Relaxed structures: Im-3m Na(110) on Pm-3m Ti3AlN(110)

2 cells of Na(110) on 1 of Ti3AlN(110), with [001] along [001]; the film is strained by −1.8% and −1.8% in the plane and +1.6% along its normal. The learned potential PET-MAD placed the film on the substrate, for up to three pairs of terminations. DFT then relaxed up to 6 Å on each side of the interface, with the rest of the substrate held and the rest of the film rigid, and the same atoms of each slab alone.

The interface (Al4N4Na8Ti12), relaxed in r2SCAN+rVV10:
28
Lattice="4.1096 0 0 0 5.8119 0 0 0 34.56" pbc="T T F"
Ti 2.047 1.4 6.738
Ti 2.05 4.42 6.743
Al 4.103 2.908 8.05
N 2.045 0.006 8.169
Ti 4.1 0.001 8.152
Ti 2.053 1.459 9.587
Ti 2.051 4.357 9.584
Al 4.107 0 11.041
N 2.051 2.906 11.031
Ti 4.106 2.905 11.039
Ti 2.054 1.439 12.474
Ti 2.054 4.358 12.488
Ti 0.001 0.002 13.904
N 2.055 0.002 13.96
Al 4.109 2.909 13.965
Ti 2.056 1.46 15.416
Ti 2.055 4.377 15.431
Al 0.001 0.011 16.74
Ti 4.107 2.916 16.788
N 2.055 2.914 16.894
Na 2.073 1.44 18.791
Na 2.038 4.389 18.794
Na 0.659 0.052 21.847
Na 2.943 2.958 21.943
Na 2.85 0.05 24.952
Na 0.795 2.956 24.952
Na 0.795 0.054 27.955
Na 2.85 2.96 27.955

The strained slab of Im-3m Na(110) alone (Na8), relaxed in r2SCAN+rVV10:
8
Lattice="4.1096 0 0 0 5.8119 0 0 0 22.4" pbc="T T F"
Na 2.865 0.056 6.694
Na 0.81 2.962 6.694
Na 0.81 0.056 9.7
Na 2.865 2.962 9.7
Na 2.865 0.051 12.703
Na 0.811 2.957 12.703
Na 0.811 0.055 15.706
Na 2.866 2.961 15.706

The interface (Al4N4Na8Ti12), relaxed in r2SCAN+rVV10:
28
Lattice="4.1096 0 0 0 5.8119 0 0 0 35.84" pbc="T T F"
Ti 2.052 1.506 7.125
N 2.052 5.711 8.122
Ti 4.108 5.665 8.244
Al 4.108 2.715 8.34
Ti 2.052 4.175 9.471
Ti 2.054 1.29 9.771
N 2.05 2.897 11.09
Al 4.107 5.737 11.106
Ti 4.104 2.845 11.15
Ti 2.055 1.453 12.552
Ti 2.055 4.359 12.552
Al 0.001 2.822 14.034
Ti 0.001 5.741 13.965
N 2.056 5.786 14.026
Ti 2.057 4.168 15.343
Ti 2.057 1.26 15.609
Ti 0.003 2.749 16.843
Al 0.003 5.614 16.82
N 2.058 2.736 17.007
Ti 2.058 4.358 17.984
Na 2.067 1.528 19.238
Na 0.007 4.42 20.395
Na 0.039 1.625 22.692
Na 2.085 4.561 23.156
Na 2.095 1.687 25.985
Na 0.04 4.593 25.985
Na 0.04 1.691 28.988
Na 2.095 4.597 28.988

The interface (Al4N4Na8Ti12), relaxed in r2SCAN+rVV10:
28
Lattice="4.1096 0 0 0 5.8119 0 0 0 35.84" pbc="T T F"
Ti 4.104 2.908 6.994
Al 4.107 0.004 7.239
N 2.058 2.91 7.171
Ti 2.05 1.405 8.458
Ti 2.051 4.412 8.462
N 2.051 0.003 9.981
Al 4.108 2.907 9.978
Ti 4.104 5.809 10.052
Ti 2.057 1.45 11.444
Ti 2.055 4.36 11.438
Ti 0.003 2.9 12.88
N 2.058 2.908 12.886
Al 0.002 5.81 12.9
Ti 2.059 1.454 14.334
Ti 2.058 4.343 14.347
Ti 0.002 0.002 15.692
N 2.056 0.002 15.801
Al 0.004 2.908 15.88
Ti 2.059 1.437 17.169
Ti 2.059 4.395 17.181
Na 0.087 2.904 19.462
Na 2.343 0.005 20.181
Na 2.242 2.898 22.745
Na 0.225 5.802 23.155
Na 0.217 2.865 26.03
Na 2.272 5.771 26.03
Na 2.272 2.869 29.033
Na 0.217 5.774 29.033
